Relaxed crystal structures

Cu2HgGeSeS3 (Cm), relaxed in r2SCAN+rVV10:
{"group": "Cm", "cell": {"a": 7.863, "b": 7.842, "c": 6.564, "beta": 126.28}, "sites": [["Cu", "4b", 0, 0.235, 0], ["Hg", "2a", 0.4891, 0, 0.4823], ["Ge", "2a", 0.9811, 0, 0.4809], ["Se", "2a", 0.3554, 0, 0.7661], ["S", "2a", 0.8921, 0, 0.7504], ["S", "4b", 0.3539, 0.2747, 0.2143]]}

(SF3)(BF4) (P23), relaxed in r2SCAN+rVV10:
{"group": "P23", "cell": {"a": 8.066}, "sites": [["S", "4e", 0.2049, 0.2049, 0.2049], ["F", "12j", 0.1554, 0.2425, 0.3841], ["B", "4e", 0.7818, 0.7818, 0.7818], ["F", "4e", 0.6843, 0.6843, 0.6843], ["F", "12j", 0.3066, 0.1601, 0.9222]]}

(SF3)(BF4) (I23), relaxed in r2SCAN+rVV10:
{"group": "I23", "cell": {"a": 12.147}, "sites": [["S", "8c", 0.1365, 0.1365, 0.1365], ["F", "24f", 0.1051, 0.1578, 0.2565], ["B", "8c", 0.8545, 0.8545, 0.8545], ["F", "8c", 0.7897, 0.7897, 0.7897], ["F", "24f", 0.2038, 0.1084, 0.9484]]}

SF4 (Fdd2), relaxed in r2SCAN+rVV10:
{"group": "Fdd2", "cell": {"a": 13.561, "b": 8.946, "c": 4.774}, "sites": [["S", "8a", 0, 0, 0], ["F", "16b", 0.0776, 0.0577, 0.786], ["F", "16b", 0.9455, 0.1693, 0.9837]]}

SiS2F12 (P-3), relaxed in r2SCAN+rVV10:
{"group": "P-3", "cell": {"a": 5.354, "c": 8.168}, "sites": [["Si", "1a", 0, 0, 0], ["F", "6g", 0.2441, -0.0279, 0.1193], ["S", "2d", "2/3", "1/3", 0.2401], ["F", "6g", 0.9321, 0.5503, 0.3413]]}

(SF3)(BF4) (P213), relaxed in r2SCAN+rVV10:
{"group": "P2_13", "cell": {"a": 7.82}, "sites": [["S", "4a", 0.129, 0.129, 0.129], ["F", "12b", 0.123, 0.934, 0.1537], ["B", "4a", 0.4645, 0.4645, 0.4645], ["F", "4a", 0.3643, 0.3643, 0.3643], ["F", "12b", 0.3647, 0.5677, 0.5756]]}

(SF3)(BF4) (P3), relaxed in r2SCAN+rVV10:
{"group": "P3", "cell": {"a": 5.485, "c": 4.591}, "sites": [["S", "1a", 0, 0, 0], ["F", "3d", 0.1755, 0.2741, 0.8312], ["B", "1c", "2/3", "1/3", 0.3722], ["F", "1c", "2/3", "1/3", 0.6713], ["F", "3d", 0.4248, 0.0921, 0.266]]}

SiSF8 (R3), relaxed in r2SCAN+rVV10:
{"group": "R3", "cell": {"a": 6.771, "c": 10.699}, "sites": [["S", "3a", 0, 0, 0], ["F", "9b", 0.2222, 0.0832, 0.9282], ["Si", "3a", 0, 0, 0.4265], ["F", "3a", 0, 0, 0.2729], ["F", "3a", 0, 0, 0.5804], ["F", "9b", 0.2325, 0.3905, 0.0942]]}

SiSF8 (P1), relaxed in r2SCAN+rVV10:
{"group": "P1", "cell": {"a": 5.206, "b": 5.089, "c": 5.21, "alpha": 82.36, "beta": 83.52, "gamma": 81.89}, "sites": [["S", "1a", 0, 0, 0], ["F", "1a", 0.1944, 0.7942, 0.8691], ["F", "1a", 0.8381, 0.091, 0.7703], ["F", "1a", 0.8193, 0.8082, 0.146], ["Si", "1a", 0.4, 0.4579, 0.4389], ["F", "1a", 0.617, 0.5692, 0.5894], ["F", "1a", 0.1701, 0.3593, 0.2959], ["F", "1a", 0.2996, 0.2898, 0.7144], ["F", "1a", 0.6258, 0.309, 0.2464], ["F", "1a", 0.2812, 0.7709, 0.35]]}
